Relaxed surfaces of CaPt (Cmcm)

Miller indices refer to the conventional cell with roughly a = 3.9 Å, b = 10.9 Å, c = 4.4 Å. A slab's termination, or an adsorbate's site, needn't be the most stable one. Unless it was free, the lattice is the bulk crystal's, which may come from another functional.

A (010) slab (4 Ca and 4 Pt atoms), relaxed in RPBE:
8
Lattice="4.051 0 0 0 4.4619 0 0 0 23.4386" pbc="T T F"
Ca 0 1.115 7.569
Pt 2.025 3.346 8.227
Pt 2.025 1.115 9.836
Ca 0 3.346 10.545
Ca 2.025 1.115 12.894
Pt 0 3.346 13.603
Pt 0 1.115 15.211
Ca 2.025 3.346 15.869

A (010) slab with H added as an adsorbate (8 Ca, 1 H and 8 Pt atoms), relaxed in RPBE with the first 8 atoms held:
17
Lattice="4.051 4.4619 0 -4.051 4.4619 0 0 0 23.4386" pbc="T T F"
Ca 0 1.115 6.319
Ca 0 5.577 6.319
Pt -2.025 3.346 6.977
Pt 2.025 3.346 6.977
Pt -2.025 5.577 8.586
Pt 2.025 5.577 8.586
Ca 0 3.346 9.295
Ca 0 7.808 9.295
Ca -2.049 5.632 11.626
Ca 2.049 5.632 11.626
Pt 0 7.891 12.345
Pt 0 3.324 12.434
Pt 0 5.622 13.889
Pt 0 1.239 14.125
Ca -2.067 3.436 14.628
Ca 2.067 3.436 14.628
H 0 0.481 15.572

A (010) slab with H added as an adsorbate (8 Ca, 1 H and 8 Pt atoms), relaxed in RPBE with the first 8 atoms held:
17
Lattice="4.051 4.4619 0 -4.051 4.4619 0 0 0 23.4386" pbc="T T F"
Ca 0 1.115 6.319
Ca 0 5.577 6.319
Pt -2.025 3.346 6.977
Pt 2.025 3.346 6.977
Pt -2.025 5.577 8.586
Pt 2.025 5.577 8.586
Ca 0 3.346 9.295
Ca 0 7.808 9.295
Ca -2.025 5.577 11.6
Ca 2.025 5.577 11.608
Pt 0 3.346 12.402
Pt 0 7.808 12.402
Pt 0.384 1.115 14.089
Pt -0.384 5.577 14.089
Ca -2.025 3.095 14.622
Ca 2.025 3.598 14.622
H -2.025 5.577 14.909

A (010) slab with CH3 added as an adsorbate (1 C, 8 Ca, 3 H and 8 Pt atoms), relaxed in RPBE with the first 8 atoms held:
20
Lattice="4.051 4.4619 0 -4.051 4.4619 0 0 0 23.4386" pbc="T T F"
Ca 0 1.115 6.319
Ca 0 5.577 6.319
Pt -2.025 3.346 6.977
Pt 2.025 3.346 6.977
Pt -2.025 5.577 8.586
Pt 2.025 5.577 8.586
Ca 0 3.346 9.295
Ca 0 7.808 9.295
Ca -2.054 5.625 11.624
Ca 2.056 5.626 11.624
Pt 0.001 3.286 12.44
Pt 0.001 7.905 12.354
Pt 0.001 5.619 13.872
Pt 0.006 1.244 14.234
Ca -2.06 3.442 14.593
Ca 2.064 3.447 14.592
C 0.022 0.453 16.214
H 0.005 8.264 16.349
H -3.139 5.249 16.777
H 3.21 5.279 16.801

A (010) slab with CH3 added as an adsorbate (1 C, 8 Ca, 3 H and 8 Pt atoms), relaxed in RPBE with the first 8 atoms held:
20
Lattice="4.051 4.4619 0 -4.051 4.4619 0 0 0 23.4386" pbc="T T F"
Ca 0 1.115 6.319
Ca 0 5.577 6.319
Pt -2.025 3.346 6.977
Pt 2.025 3.346 6.977
Pt -2.025 5.577 8.586
Pt 2.025 5.577 8.586
Ca 0 3.346 9.295
Ca 0 7.808 9.295
Ca -2.024 5.577 11.613
Ca 2.024 5.577 11.616
Pt 0 3.448 12.4
Pt 0 7.707 12.4
Pt 0.008 1.115 13.873
Pt 0.006 5.577 14.255
Ca -2.023 3.34 14.585
Ca 2.028 3.353 14.585
C 0.034 5.577 16.366
H 0.539 4.7 16.817
H -0.984 5.577 16.801
H 0.539 6.455 16.817
